Relaxed point defects in Pb2ZrTiO6 (I4mm)

Each is one defect in a periodic cell, named by the atoms that it adds and removes. Nearby atoms may have rearranged, and its site needn't be the most stable one. Unless it was free, the lattice is the bulk crystal's, which may come from another functional.

Tl in place of one Pb atom (O36Pb11Ti6TlZr6, charge +1), loosely relaxed in r2SCAN:
60
Lattice="8.5179 2.8393 -4.2139 -2.8393 8.5179 -4.2139 2.8393 8.5179 4.2139" pbc="T T T"
O 4.221 9.904 -6.919
Zr 5.676 11.348 -6.536
O 2.834 8.502 -4.779
O 6.223 5.648 -4.675
O 5.665 11.317 -4.596
Pb 5.73 8.464 -4.265
Pb -0.091 8.603 -4.288
Pb 2.958 11.349 -4.26
Pb 5.692 14.24 -4.241
Pb 8.436 17.012 -4.246
Tl 8.526 5.662 -4.12
O 1.37 4.289 -2.817
O 4.354 7.053 -2.794
O 4.312 4.291 -2.696
O -1.374 7.043 -2.697
O 1.401 6.992 -2.677
O 1.342 9.965 -2.746
O 4.291 9.981 -2.687
O 7.06 9.956 -2.71
O 1.364 12.705 -2.747
O 4.301 12.729 -2.71
O 7.117 12.72 -2.672
O 4.333 15.63 -2.698
O 7.118 15.657 -2.651
O 7.089 7.039 -2.597
O -1.39 9.964 -2.575
O 7.042 4.276 -2.541
Zr 2.8 2.855 -2.432
Ti -0.02 5.652 -2.431
Zr 2.83 8.494 -2.446
Ti -0.001 11.374 -2.364
Ti 5.704 11.35 -2.397
Zr 2.797 14.215 -2.422
Zr 8.591 14.193 -2.405
Ti 5.642 17.045 -2.387
Ti 5.664 5.679 -2.34
Zr 8.523 8.523 -2.331
O 0.009 5.459 -0.59
O 5.698 11.34 -0.574
O 0.014 11.376 -0.552
O 2.333 2.755 -0.478
O 5.612 5.738 -0.533
O 2.908 8.38 -0.488
O 2.94 14.197 -0.472
O 8.571 8.516 -0.387
Pb 2.856 11.405 -0.177
Pb 2.765 5.781 -0.082
Pb -0.023 8.541 -0.066
Pb 5.602 8.528 -0.114
Pb 5.491 14.219 -0.139
Pb 8.533 11.395 -0.002
O 1.474 9.889 1.338
O 4.214 9.901 1.355
O 1.481 12.815 1.379
O 1.464 7.16 1.524
O 1.446 4.207 1.591
O 4.205 7.183 1.588
O 7.119 9.902 1.579
Ti 2.838 8.59 1.776
O 2.848 8.848 3.624

Tl in place of one Pb atom (O36Pb11Ti6TlZr6, atomic moments summing to 0.9 μB), relaxed in r2SCAN:
60
Lattice="8.5179 2.8393 -4.2139 -2.8393 8.5179 -4.2139 2.8393 8.5179 4.2139" pbc="T T T"
O 4.238 9.877 -6.924
Zr 5.672 11.376 -6.599
O 2.838 8.531 -4.79
O 5.723 11.298 -4.65
O 5.751 5.621 -4.636
Pb 5.66 8.545 -4.277
Pb -0.018 8.632 -4.272
Pb 2.835 11.382 -4.277
Pb 8.455 11.353 -4.283
Pb 5.675 14.245 -4.268
Pb 8.414 17.047 -4.276
O 1.374 4.286 -2.686
O 4.283 4.294 -2.701
O -1.379 7.047 -2.721
O 1.396 7.03 -2.705
O 4.295 7.046 -2.74
O 7.032 7.07 -2.664
O -1.339 9.948 -2.652
O 1.388 9.969 -2.688
O 4.323 9.961 -2.703
O 7.077 9.989 -2.684
O 1.417 12.703 -2.718
O 4.308 12.725 -2.741
O 7.077 12.729 -2.719
O 4.317 15.645 -2.712
O 7.072 15.649 -2.682
O 7.004 4.257 -2.615
Zr 2.821 2.837 -2.384
Ti -0.027 5.71 -2.41
Ti 5.673 5.686 -2.389
Zr 2.835 8.516 -2.392
Zr 8.516 8.501 -2.397
Ti -0.004 11.382 -2.393
Ti 5.68 11.361 -2.4
Zr 2.839 14.202 -2.385
Zr 8.532 14.195 -2.38
Ti 5.664 17.05 -2.396
O -0.012 5.697 -0.573
O 5.651 5.698 -0.561
O 0.016 11.391 -0.565
O 5.675 11.373 -0.577
O 2.841 2.742 -0.428
O 2.911 8.43 -0.442
O 8.605 8.469 -0.445
O 2.91 14.105 -0.437
Tl -0.025 2.859 -0.121
Pb 2.83 5.767 -0.068
Pb 5.604 8.519 -0.069
Pb 2.817 11.465 -0.081
Pb 8.497 11.406 -0.047
Pb 5.628 14.189 -0.045
O 1.504 4.235 1.524
O 1.469 7.136 1.502
O 4.212 7.121 1.541
O 1.464 9.884 1.471
O 4.242 9.862 1.491
O 7.149 9.895 1.491
O 1.477 12.803 1.508
Ti 2.819 8.538 1.805
O 2.827 8.559 3.641

Li in place of one Pb atom (LiO36Pb11Ti6Zr6, charge +1), loosely relaxed in r2SCAN:
60
Lattice="8.5179 2.8393 -4.2139 -2.8393 8.5179 -4.2139 2.8393 8.5179 4.2139" pbc="T T T"
O 4.145 10.005 -6.911
Zr 5.732 11.392 -6.728
O 2.847 8.514 -4.799
O 5.658 11.302 -4.735
O 5.534 5.664 -4.528
Pb 5.558 8.804 -4.42
Pb 0.023 8.594 -4.296
Pb 2.78 11.39 -4.309
Pb 5.656 14.194 -4.274
O 1.387 4.34 -2.684
O -1.436 7.056 -2.676
O 1.358 7.065 -2.696
O 6.977 9.851 -2.697
O -1.289 9.951 -2.665
O 1.411 9.994 -2.739
O 4.257 10.025 -2.743
O 1.424 12.712 -2.726
O 7.091 12.691 -2.717
O 4.346 12.768 -2.697
O 4.324 15.641 -2.701
O 7.08 15.699 -2.721
O 4.386 4.17 -2.571
O 7.383 4.925 -2.637
O 7.382 6.434 -2.647
O 4.397 7.177 -2.59
Ti 5.474 5.671 -2.453
Zr 8.564 8.478 -2.499
Zr 2.77 2.831 -2.362
Zr 2.818 8.521 -2.367
Ti 0.036 11.361 -2.38
Ti 5.652 11.358 -2.395
Zr 2.819 14.211 -2.424
Ti 5.648 17.045 -2.411
Ti -0.034 5.65 -2.344
Zr 8.495 14.199 -2.221
O 5.626 5.694 -0.561
O 0.092 11.344 -0.556
O 5.723 11.347 -0.576
O -0.037 5.66 -0.538
O 8.495 8.573 -0.512
O 2.909 14.186 -0.453
O 2.773 2.794 -0.424
O 2.807 8.531 -0.419
Pb 8.351 11.098 -0.209
Pb 5.377 14.194 -0.163
Pb 2.873 5.685 -0.059
Pb 5.56 8.498 -0.076
Pb -0.024 8.602 -0.079
Pb -0.037 14.126 -0.069
Pb 2.697 11.339 -0.039
Li 0.575 2.831 0.403
O 1.549 4.233 1.54
O 4.164 7.13 1.536
O 1.426 9.904 1.537
O 4.19 9.867 1.52
O 7.075 9.853 1.494
O 1.442 12.817 1.519
O 1.396 7.133 1.555
Ti 2.795 8.561 1.869
O 2.805 8.55 3.684

Bi in place of one Ti atom (BiO36Pb12Ti5Zr6, charge +1), loosely relaxed in r2SCAN:
60
Lattice="8.5179 2.8393 -4.2139 -2.8393 8.5179 -4.2139 2.8393 8.5179 4.2139" pbc="T T T"
O 4.216 9.901 -6.921
Zr 5.683 11.357 -6.579
O 2.828 8.475 -4.767
O 5.688 5.731 -4.637
O 5.679 11.353 -4.634
Pb 5.669 8.329 -4.311
Pb -0.024 8.523 -4.258
Pb 2.638 11.379 -4.333
Pb 5.642 14.403 -4.321
O 1.381 4.306 -2.659
O 4.324 4.282 -2.668
O 7.054 4.29 -2.703
O 1.368 7.048 -2.684
O 4.293 7.038 -2.691
O 7.08 7.026 -2.692
O -1.381 7.056 -2.689
O 4.238 9.917 -2.731
O 7.106 9.902 -2.723
O -1.381 9.978 -2.701
O 1.359 9.961 -2.69
O 1.373 12.74 -2.698
O 4.244 12.814 -2.738
O 7.147 12.776 -2.732
O 4.287 15.677 -2.705
O 7.072 15.676 -2.685
Bi 5.678 11.361 -2.508
Zr 2.827 2.837 -2.379
Ti -0.003 5.686 -2.365
Ti 5.676 5.665 -2.372
Zr 2.82 8.49 -2.379
Zr 8.555 8.497 -2.394
Ti -0.001 11.347 -2.362
Zr 8.544 14.224 -2.378
Ti 5.677 17.048 -2.364
Zr 2.802 14.226 -2.344
O 5.667 5.701 -0.556
O 0.033 5.665 -0.543
O 0.044 11.359 -0.55
O 5.652 11.372 -0.451
O 2.912 2.84 -0.421
O 8.532 8.444 -0.432
O 2.784 8.507 -0.421
O 2.861 14.18 -0.404
Pb 2.845 5.673 -0.063
Pb 0.197 8.528 -0.103
Pb -0.004 2.823 -0.047
Pb 5.675 8.506 -0.026
Pb 2.841 11.394 -0.027
Pb 8.533 11.361 -0.009
Pb -0.018 14.227 -0.038
Pb 5.646 14.195 -0.033
O 1.469 4.188 1.522
O 1.482 7.136 1.54
O 4.215 7.16 1.522
O 1.489 9.905 1.538
O 7.162 9.903 1.536
O 1.476 12.831 1.536
O 4.232 9.875 1.553
Ti 2.848 8.529 1.861
O 2.845 8.506 3.687

Bi in place of one Ti atom (BiO36Pb12Ti5Zr6, charge -1), loosely relaxed in r2SCAN:
60
Lattice="8.5179 2.8393 -4.2139 -2.8393 8.5179 -4.2139 2.8393 8.5179 4.2139" pbc="T T T"
O 4.183 9.937 -6.89
Zr 5.655 11.329 -6.637
O 2.888 8.521 -4.738
O 5.88 10.97 -4.694
O 5.713 5.436 -4.6
Pb 5.504 8.46 -4.478
Pb 2.596 11.338 -4.472
Pb -0.15 8.541 -4.364
Pb 8.377 11.386 -4.399
Pb 5.518 14.285 -4.432
Pb 8.312 17.019 -4.357
Pb 8.306 5.681 -4.268
O 4.073 12.866 -3.184
O 7.067 12.952 -3.038
O 4.068 6.733 -2.76
O -1.44 6.916 -2.801
O 1.245 7.109 -2.8
O 6.96 7.172 -2.766
O 1.285 12.842 -2.84
O 4.544 9.381 -2.601
O 4.447 15.535 -2.583
O 7.247 15.787 -2.56
O -1.185 9.805 -2.489
O 1.571 10.102 -2.488
O 7.52 10.25 -2.47
Zr 2.762 2.832 -2.356
O 1.583 4.505 -2.444
O 7.263 4.465 -2.436
Ti -0.033 5.678 -2.362
Ti 5.581 5.695 -2.36
Zr 2.771 8.456 -2.407
Zr 8.506 8.515 -2.392
Ti -0.007 11.358 -2.427
Bi 5.589 11.364 -2.4
Zr 2.77 14.215 -2.422
Zr 8.504 14.19 -2.373
Ti 5.618 17.021 -2.376
O 4.583 4.084 -2.206
O 5.6 6.098 -0.557
O 0.209 11.559 -0.563
O 0.019 5.822 -0.523
O 2.929 13.89 -0.465
O 2.97 8.277 -0.408
O 8.605 8.417 -0.399
O 2.916 2.614 -0.321
Pb 2.729 5.699 -0.182
Pb 5.452 8.487 -0.138
Pb 8.363 11.331 -0.061
Pb 2.617 11.37 -0.139
O 6.014 11.697 -0.139
Pb 5.464 14.177 -0.141
O 1.38 4.084 1.515
O 1.394 9.776 1.463
O 4.113 10.008 1.528
O 7.106 9.811 1.637
O 1.732 6.929 1.699
O 4.419 7.37 1.731
O 1.675 12.616 1.684
Ti 2.796 8.512 1.854
O 2.886 8.66 3.718

Bi in place of one Ti atom (BiO36Pb12Ti5Zr6, atomic moments summing to 0.9 μB), loosely relaxed in r2SCAN:
60
Lattice="8.5179 2.8393 -4.2139 -2.8393 8.5179 -4.2139 2.8393 8.5179 4.2139" pbc="T T T"
O 4.152 9.946 -6.988
Zr 5.675 11.364 -6.626
O 2.983 8.52 -4.738
O 5.55 11.059 -4.682
O 5.595 5.491 -4.616
Pb 2.631 11.468 -4.466
Pb 5.637 8.58 -4.413
Pb 5.544 14.37 -4.377
Pb 8.434 5.739 -4.275
Pb -0.068 8.676 -4.325
Pb 8.399 17.101 -4.314
O 7.099 12.899 -3.007
O 4.079 12.766 -2.935
O 1.273 7.119 -2.807
O 6.969 7.134 -2.784
O 7.338 10.077 -2.803
O 1.281 12.832 -2.82
O 4.081 6.786 -2.666
O -1.492 6.895 -2.672
O 7.189 15.762 -2.678
O 7.196 4.418 -2.604
O 1.544 4.45 -2.606
O 1.515 10.071 -2.649
O 4.42 15.542 -2.553
O 4.571 9.499 -2.484
O -1.205 9.809 -2.497
Zr 2.787 2.855 -2.372
O 4.541 4.074 -2.369
Ti -0.005 5.693 -2.382
Ti 5.639 5.728 -2.385
Zr 2.802 8.501 -2.42
Zr 8.544 8.518 -2.39
Ti 0.014 11.4 -2.401
Bi 5.657 11.375 -2.442
Zr 2.767 14.241 -2.366
Zr 8.51 14.229 -2.366
Ti 5.66 17.061 -2.363
O 0.14 5.721 -0.551
O 5.725 5.911 -0.558
O 0.238 11.481 -0.565
O 2.796 2.671 -0.361
O 2.754 8.332 -0.433
O 8.426 8.412 -0.414
O 2.813 13.981 -0.416
O 5.968 11.479 -0.276
Pb 2.786 5.843 -0.174
Pb 0.054 8.609 -0.189
Pb 5.633 8.544 -0.066
Pb 2.695 11.437 -0.09
Pb 5.529 14.269 -0.108
Pb 8.45 11.467 -0.037
O 1.385 9.791 1.513
O 4.138 9.964 1.503
O 1.334 4.046 1.599
O 4.321 7.283 1.576
O 1.652 6.971 1.702
O 7.056 9.766 1.693
O 1.658 12.632 1.684
Ti 2.824 8.543 1.855
O 2.929 8.603 3.701

Na in place of one Pb atom (NaO36Pb11Ti6Zr6, charge +1), loosely relaxed in r2SCAN:
60
Lattice="8.5179 2.8393 -4.2139 -2.8393 8.5179 -4.2139 2.8393 8.5179 4.2139" pbc="T T T"
O 4.15 10.007 -6.907
Zr 5.741 11.391 -6.712
O 2.828 8.508 -4.789
O 5.698 11.307 -4.718
O 5.648 5.691 -4.514
Pb 5.562 8.804 -4.414
Pb 0.039 8.621 -4.296
Pb 2.755 11.381 -4.301
Pb 5.654 14.181 -4.27
Pb 8.463 16.944 -4.28
O -1.441 7.038 -2.673
O 1.361 7.058 -2.673
O 6.969 9.835 -2.677
O -1.255 9.911 -2.651
O 1.425 9.998 -2.734
O 4.26 10.026 -2.736
O 1.435 12.704 -2.721
O 7.108 12.676 -2.685
O 4.353 12.774 -2.684
O 4.327 15.639 -2.693
O 7.088 15.704 -2.7
O 4.405 4.185 -2.586
O 1.385 4.327 -2.645
O 7.395 6.428 -2.55
O 4.411 7.19 -2.597
O 7.379 4.921 -2.54
Zr 8.573 8.473 -2.498
Zr 2.804 2.836 -2.399
Ti 5.482 5.684 -2.441
Zr 2.821 8.522 -2.356
Ti -0.014 11.36 -2.401
Ti 5.649 11.352 -2.382
Zr 2.816 14.206 -2.417
Ti 5.65 17.042 -2.401
Ti -0.043 5.651 -2.342
Zr 8.49 14.202 -2.214
O 0.081 11.342 -0.566
O 5.708 11.34 -0.561
O -0.071 5.599 -0.528
O 5.59 5.719 -0.533
O 8.521 8.57 -0.504
O 2.835 2.786 -0.445
O 2.835 8.546 -0.404
O 2.934 14.172 -0.439
Na 0.278 2.827 -0.203
Pb 8.399 11.075 -0.215
Pb 2.889 5.68 -0.056
Pb 5.554 8.485 -0.066
Pb -0.054 8.621 -0.083
Pb 2.676 11.334 -0.064
Pb 5.354 14.202 -0.147
O 7.089 9.845 1.487
O 1.438 9.925 1.536
O 1.452 12.801 1.514
O 1.59 4.277 1.553
O 4.155 7.129 1.571
O 1.379 7.158 1.563
O 4.191 9.882 1.566
Ti 2.798 8.564 1.87
O 2.771 8.615 3.696

N in place of one O atom (NO35Pb12Ti6Zr6, charge +1), loosely relaxed in r2SCAN:
60
Lattice="8.5179 2.8393 -4.2139 -2.8393 8.5179 -4.2139 2.8393 8.5179 4.2139" pbc="T T T"
O 4.286 9.901 -6.675
Zr 5.741 11.45 -6.523
O 2.766 8.441 -4.74
O 6.139 11.822 -4.451
Pb 5.77 8.466 -4.287
Pb 0.067 8.554 -4.273
Pb 5.559 14.478 -4.335
Pb 2.728 11.38 -4.237
N 6.835 12.503 -3.332
O 4.305 9.947 -2.855
O 4.342 7.023 -2.776
O 7.06 6.996 -2.772
O -1.356 9.989 -2.754
O 7.038 4.283 -2.65
O 6.956 9.85 -2.654
O 1.403 9.981 -2.701
O 1.347 12.767 -2.749
O 6.987 15.609 -2.661
O 4.252 15.655 -2.651
O 1.306 4.245 -2.629
O 4.304 4.311 -2.608
O -1.42 7.066 -2.596
O 1.339 7.066 -2.619
O 4.171 12.639 -2.584
Zr 8.454 14.137 -2.624
Zr 2.845 2.853 -2.37
Ti 0.027 5.681 -2.386
Zr 2.883 8.504 -2.433
Ti -0.009 11.399 -2.423
Ti 5.684 5.668 -2.31
Zr 8.495 8.557 -2.349
Ti 5.614 11.305 -2.34
Zr 2.838 14.181 -2.284
Ti 5.698 17.093 -2.337
O 8.218 13.852 -0.664
O 0.099 11.394 -0.605
O -0.003 5.652 -0.54
O 5.676 5.744 -0.518
O 2.878 8.458 -0.463
O 5.777 11.431 -0.525
O 2.86 2.825 -0.414
O 8.509 8.484 -0.386
O 2.711 14.138 -0.334
Pb 0.297 8.418 -0.192
Pb 5.865 14.198 -0.158
Pb 0.063 2.934 -0.097
Pb 8.546 11.492 -0.068
Pb 2.865 5.745 -0.025
Pb 5.662 8.514 0.03
Pb 2.826 11.435 -0.032
Pb 0.038 14.309 0.019
O 1.417 4.189 1.518
O 1.462 7.129 1.549
O 1.47 9.843 1.512
O 4.191 7.128 1.583
O 4.227 9.867 1.579
O 7.133 9.88 1.593
O 1.374 12.752 1.592
Ti 2.857 8.53 1.916
O 2.822 8.492 3.762

N in place of one O atom (NO35Pb12Ti6Zr6, charge +3, atomic moments summing to 1.5 μB), loosely relaxed in r2SCAN:
60
Lattice="8.5179 2.8393 -4.2139 -2.8393 8.5179 -4.2139 2.8393 8.5179 4.2139" pbc="T T T"
Zr 5.684 11.389 -6.892
O 4.252 9.888 -6.753
O 2.877 8.453 -4.698
O 5.813 11.578 -4.638
Pb 5.608 14.66 -4.446
Pb 5.705 8.45 -4.311
Pb 0.127 8.637 -4.304
Pb 2.626 11.402 -4.286
N 6.488 12.303 -3.836
O 7.026 7.088 -2.775
O 7.077 4.357 -2.733
O 4.322 6.996 -2.728
O -1.325 9.953 -2.678
O 1.374 12.736 -2.675
O 6.965 15.547 -2.664
O 1.337 4.282 -2.611
O -1.411 7.029 -2.645
O 1.35 7.085 -2.626
O 4.381 9.867 -2.638
O 1.434 9.97 -2.648
O 7.089 10.126 -2.61
Zr 8.597 14.273 -2.551
O 4.284 15.66 -2.637
O 4.361 4.255 -2.55
Ti 0.03 5.742 -2.356
Zr 2.872 8.474 -2.365
Zr 8.487 8.633 -2.388
Ti -0.032 11.361 -2.361
O 4.294 12.632 -2.438
Zr 2.831 2.871 -2.33
Ti 5.689 5.655 -2.299
Zr 2.894 14.181 -2.324
Ti 5.728 17.098 -2.325
Ti 5.531 11.197 -2.19
O 8.194 13.909 -0.624
O 0.013 5.712 -0.504
O 5.752 5.672 -0.493
O 0.002 11.343 -0.517
O 2.915 2.79 -0.354
O 2.827 8.444 -0.38
O 8.467 8.504 -0.402
O 5.751 11.349 -0.406
O 2.695 14.072 -0.35
Pb 0.354 8.437 -0.238
Pb 0.139 14.301 -0.177
Pb 0.047 3.024 -0.076
Pb 8.467 11.529 -0.116
Pb 2.924 11.569 -0.076
Pb 5.839 14.286 -0.145
Pb 2.897 5.711 0.009
Pb 5.727 8.521 0.079
O 1.523 7.072 1.528
O 1.405 4.182 1.579
O 4.219 7.11 1.598
O 1.33 9.756 1.561
O 4.189 9.893 1.595
O 7.102 9.841 1.678
O 1.456 12.79 1.714
Ti 2.862 8.55 1.796
O 2.836 8.437 3.692

N in place of one O atom (NO35Pb12Ti6Zr6, atomic moments summing to 0.7 μB), loosely relaxed in r2SCAN:
60
Lattice="8.5179 2.8393 -4.2139 -2.8393 8.5179 -4.2139 2.8393 8.5179 4.2139" pbc="T T T"
O 4.226 9.909 -6.885
Zr 5.68 11.371 -6.557
O 2.806 8.485 -4.78
O 5.722 5.659 -4.659
O 5.759 11.402 -4.604
Pb -0.015 8.533 -4.264
Pb 5.663 8.494 -4.257
Pb 2.777 11.369 -4.26
Pb 8.474 17.081 -4.269
Pb 8.482 11.357 -4.222
Pb 5.67 14.255 -4.22
O 4.274 9.93 -2.768
O 1.387 4.291 -2.696
O 4.314 4.286 -2.726
O 7.055 4.29 -2.686
O 1.395 7.039 -2.684
O 4.307 7.049 -2.717
O 7.069 7.025 -2.69
O -1.368 7.07 -2.687
O 7.012 9.903 -2.685
O -1.381 9.982 -2.697
O 1.371 9.973 -2.675
O 1.358 12.737 -2.677
O 4.224 12.673 -2.694
N 7.047 12.713 -2.692
O 4.332 15.617 -2.699
O 7.1 15.705 -2.681
Zr 2.847 2.844 -2.363
Ti 0.003 5.693 -2.382
Ti 5.666 5.675 -2.383
Zr 2.824 8.509 -2.366
Zr 8.506 8.511 -2.359
Ti 5.625 11.313 -2.405
Ti -0.014 11.361 -2.377
Zr 2.828 14.193 -2.366
Zr 8.57 14.251 -2.387
Ti 5.67 17.046 -2.386
O 0.005 5.64 -0.559
O 5.647 5.663 -0.562
O 5.673 11.338 -0.576
O -0.016 11.342 -0.548
O 2.877 2.832 -0.418
O 2.919 8.502 -0.42
O 8.57 8.498 -0.415
O 2.899 14.202 -0.423
Pb 5.604 8.528 -0.061
Pb 2.856 11.396 -0.065
Pb 5.623 14.215 -0.071
Pb -0.03 2.85 -0.047
Pb 2.822 5.692 -0.038
Pb 8.529 11.369 -0.035
O 1.458 4.212 1.519
O 4.217 7.136 1.538
O 1.446 7.154 1.526
O 1.519 9.931 1.509
O 4.255 9.877 1.527
O 7.147 9.89 1.508
O 1.496 12.842 1.471
Ti 2.838 8.532 1.83
O 2.838 8.512 3.658

N in place of one O atom (NO35Pb12Ti6Zr6, charge +2, atomic moments summing to 0.7 μB), loosely relaxed in r2SCAN:
60
Lattice="8.5179 2.8393 -4.2139 -2.8393 8.5179 -4.2139 2.8393 8.5179 4.2139" pbc="T T T"
O 4.28 9.867 -6.699
Zr 5.717 11.424 -6.666
O 2.77 8.437 -4.73
O 6.022 11.708 -4.475
Pb 5.56 14.586 -4.409
Pb 5.796 8.497 -4.309
Pb 0.099 8.616 -4.285
Pb 2.711 11.399 -4.252
N 6.694 12.378 -3.492
O 4.348 7.012 -2.783
O 7.061 7.018 -2.774
O 4.284 9.929 -2.812
O 7.029 4.288 -2.661
O -1.352 9.998 -2.71
O 1.406 9.972 -2.673
O 1.376 12.758 -2.736
O 6.948 15.541 -2.659
O 4.249 15.667 -2.667
O 1.295 4.245 -2.588
O 4.31 4.302 -2.593
O -1.422 7.056 -2.59
O 1.333 7.08 -2.599
O 6.965 9.921 -2.598
Zr 8.537 14.207 -2.612
O 4.224 12.657 -2.52
Zr 2.844 2.862 -2.358
Ti 0.034 5.711 -2.376
Zr 2.896 8.479 -2.44
Zr 8.501 8.601 -2.385
Ti -0.01 11.397 -2.403
Ti 5.691 5.667 -2.302
Ti 5.539 11.245 -2.284
Zr 2.86 14.19 -2.278
Ti 5.704 17.086 -2.333
O 8.184 13.823 -0.682
O 0.085 11.417 -0.578
O -0.012 5.687 -0.515
O 5.699 5.732 -0.509
O 2.858 8.453 -0.453
O 5.718 11.385 -0.464
O 2.885 2.795 -0.389
O 8.511 8.466 -0.404
Pb 0.41 8.433 -0.28
O 2.699 14.111 -0.318
Pb 5.885 14.219 -0.174
Pb 0.087 2.98 -0.099
Pb 8.508 11.5 -0.085
Pb 2.904 5.73 -0.017
Pb 5.683 8.527 0.041
Pb 2.896 11.461 -0.041
Pb 0.071 14.301 -0.037
O 1.431 4.205 1.524
O 1.483 7.129 1.534
O 1.425 9.816 1.508
O 4.188 7.123 1.604
O 4.207 9.873 1.597
O 7.126 9.867 1.609
O 1.382 12.789 1.669
Ti 2.863 8.531 1.904
O 2.821 8.481 3.768

Cd in place of one Ti atom (CdO36Pb12Ti5Zr6, charge -2), loosely relaxed in r2SCAN:
60
Lattice="8.5179 2.8393 -4.2139 -2.8393 8.5179 -4.2139 2.8393 8.5179 4.2139" pbc="T T T"
O 4.35 9.736 -6.774
Zr 5.701 11.382 -6.737
O 2.679 8.355 -4.772
O 5.876 11.216 -4.79
O 5.782 5.534 -4.626
Pb 0.043 8.739 -4.42
Pb 5.625 8.785 -4.351
Pb 2.947 11.523 -4.375
Pb 8.321 11.302 -4.302
Pb 5.801 14.194 -4.289
Pb 8.447 17.043 -4.298
O 4.249 12.927 -3.006
O 4.099 9.936 -2.94
O -1.255 7.126 -2.787
O 4.355 7.106 -2.789
O 7.287 12.765 -2.826
O 4.185 4.384 -2.705
O 7.077 9.785 -2.749
O -1.485 10.082 -2.721
O 1.494 12.623 -2.658
O 4.21 15.753 -2.725
O 1.565 6.833 -2.596
O 7.204 6.885 -2.582
O 6.98 15.543 -2.6
O 1.148 4.06 -2.45
O 6.857 4.108 -2.518
O 1.212 9.809 -2.539
Zr 2.838 2.891 -2.371
Ti 0.001 5.71 -2.404
Ti 5.676 5.754 -2.39
Zr 2.799 8.53 -2.365
Ti 0.048 11.384 -2.408
Zr 8.6 14.228 -2.38
Zr 2.84 14.255 -2.39
Ti 5.656 17.049 -2.417
Zr 8.541 8.497 -2.342
Cd 5.653 11.413 -2.279
O -0.066 5.646 -0.573
O 5.476 5.744 -0.581
O -0.035 11.473 -0.58
O 2.916 2.701 -0.36
O 3.069 8.479 -0.396
O 8.662 8.5 -0.379
O 3.066 14.038 -0.431
Pb 0.113 3.019 -0.151
O 5.355 11.119 -0.183
Pb 2.861 5.84 -0.087
Pb 5.587 8.682 -0.065
Pb 2.897 11.538 -0.134
Pb 5.741 14.407 -0.148
Pb 8.51 11.546 -0.046
O 1.551 4.281 1.432
O 1.377 12.946 1.445
O 1.4 7.193 1.468
O 1.66 10.027 1.519
O 7.264 9.981 1.587
O 4.052 6.976 1.657
Ti 2.808 8.544 1.845
O 4.422 9.607 1.858
O 2.61 8.472 3.691

Cd in place of one Ti atom (CdO36Pb12Ti5Zr6), loosely relaxed in r2SCAN:
60
Lattice="8.5179 2.8393 -4.2139 -2.8393 8.5179 -4.2139 2.8393 8.5179 4.2139" pbc="T T T"
O 3.874 10.166 -6.977
Zr 5.769 11.365 -6.76
O 2.86 8.46 -4.75
O 5.494 11.12 -4.838
O 5.628 5.211 -4.7
Pb 0.182 8.716 -4.429
Pb 5.718 8.745 -4.326
Pb 3.075 11.274 -4.329
Pb 5.537 14.116 -4.336
O 7.109 12.908 -3.102
O 7.274 9.943 -2.955
O 4.136 12.774 -2.861
O 1.558 4.367 -2.809
O 1.318 7.047 -2.847
O 6.977 7.111 -2.759
O 1.229 12.883 -2.775
O 4.14 6.824 -2.709
O -1.529 6.855 -2.679
O 4.344 9.726 -2.667
O 7.147 4.435 -2.565
O 1.416 9.998 -2.65
O 7.246 15.85 -2.629
Ti 0.012 5.65 -2.47
O -1.298 9.905 -2.479
Zr 8.498 14.212 -2.474
O 4.465 15.478 -2.515
Zr 2.819 8.474 -2.36
Ti 0.024 11.412 -2.439
Zr 2.756 14.219 -2.404
Ti 5.624 16.994 -2.419
Zr 2.863 2.868 -2.317
O 4.574 4.117 -2.262
Zr 8.506 8.521 -2.284
Ti 5.65 5.791 -2.249
Cd 5.74 11.397 -2.216
O 0.189 5.574 -0.649
O 10.95 11.492 -0.552
O 0.221 11.593 -0.574
O 5.692 6.009 -0.466
O 2.867 8.327 -0.388
O 2.689 13.996 -0.433
O 2.692 2.747 -0.339
O 8.334 8.521 -0.328
Pb -0.123 8.566 -0.182
O 6.536 11.313 -0.179
Pb 0.046 14.122 -0.214
Pb 5.596 14.33 -0.171
Pb -0.042 3.001 -0.1
Pb 2.693 5.727 -0.144
Pb 2.761 11.399 -0.104
Pb 5.601 8.618 -0.007
Pb 8.606 11.687 0.252
O 1.36 9.794 1.342
O 4.098 10.029 1.509
O 1.346 4.122 1.588
O 1.613 6.966 1.619
O 1.672 12.589 1.636
O 4.337 7.368 1.733
Ti 2.759 8.541 1.763
O 6.864 9.602 1.888

Cd in place of one Ti atom (CdO36Pb12Ti5Zr6, charge +2), loosely relaxed in r2SCAN:
60
Lattice="8.5179 2.8393 -4.2139 -2.8393 8.5179 -4.2139 2.8393 8.5179 4.2139" pbc="T T T"
O 4.309 9.758 -6.79
Zr 5.818 11.268 -6.816
O 1.898 10.461 -6.046
O 2.722 8.209 -4.756
O 5.516 11.33 -4.843
O 5.637 5.099 -4.558
Pb 0.239 8.304 -4.539
Pb 3.212 11.511 -4.48
Pb 5.892 13.953 -4.503
Pb 5.61 8.734 -4.398
O 3.979 10.053 -3.057
O 1.667 12.487 -3.083
O 7.048 9.779 -2.963
O 7.292 12.76 -3.042
O 4.312 12.939 -3.013
O 1.285 4.124 -2.803
O 4.455 7.27 -2.788
O 1.514 6.85 -2.68
O 1.16 9.78 -2.705
O 6.982 15.544 -2.683
O 4.046 16.03 -2.667
O 7.221 6.876 -2.612
O -1.228 7.093 -2.635
O -1.596 10.174 -2.556
Ti 0.05 11.303 -2.552
Zr 2.826 14.28 -2.521
Ti 0.014 5.574 -2.404
Zr 2.757 8.491 -2.396
O 6.64 4.011 -2.271
O 3.972 4.674 -2.324
Ti 5.562 5.808 -2.307
Zr 8.5 8.513 -2.304
Zr 8.562 14.111 -2.295
Ti 5.784 16.925 -2.345
Zr 2.813 2.849 -2.242
Cd 5.705 11.389 -2.198
O 0.287 11.557 -0.685
O 0.131 5.474 -0.581
O 5.562 6.037 -0.508
O 10.818 11.428 -0.467
O 2.817 14.159 -0.537
O 2.949 8.544 -0.409
O 2.466 3.034 -0.287
O 8.37 9.053 -0.308
Pb -0.087 8.377 -0.154
Pb 5.58 8.575 -0.15
Pb 2.662 11.381 -0.189
Pb 0.054 13.972 -0.25
Pb -0.003 2.928 -0.14
Pb 2.767 5.624 -0.141
O 6.451 11.234 -0.08
Pb 5.687 14.104 0.007
Pb 8.585 11.278 0.301
O 1.28 7.317 1.48
O 1.648 10.067 1.452
O 1.4 12.831 1.53
O 3.975 7.011 1.746
O 4.437 9.698 1.712
O 1.655 4.472 1.804
Ti 2.746 8.494 1.763
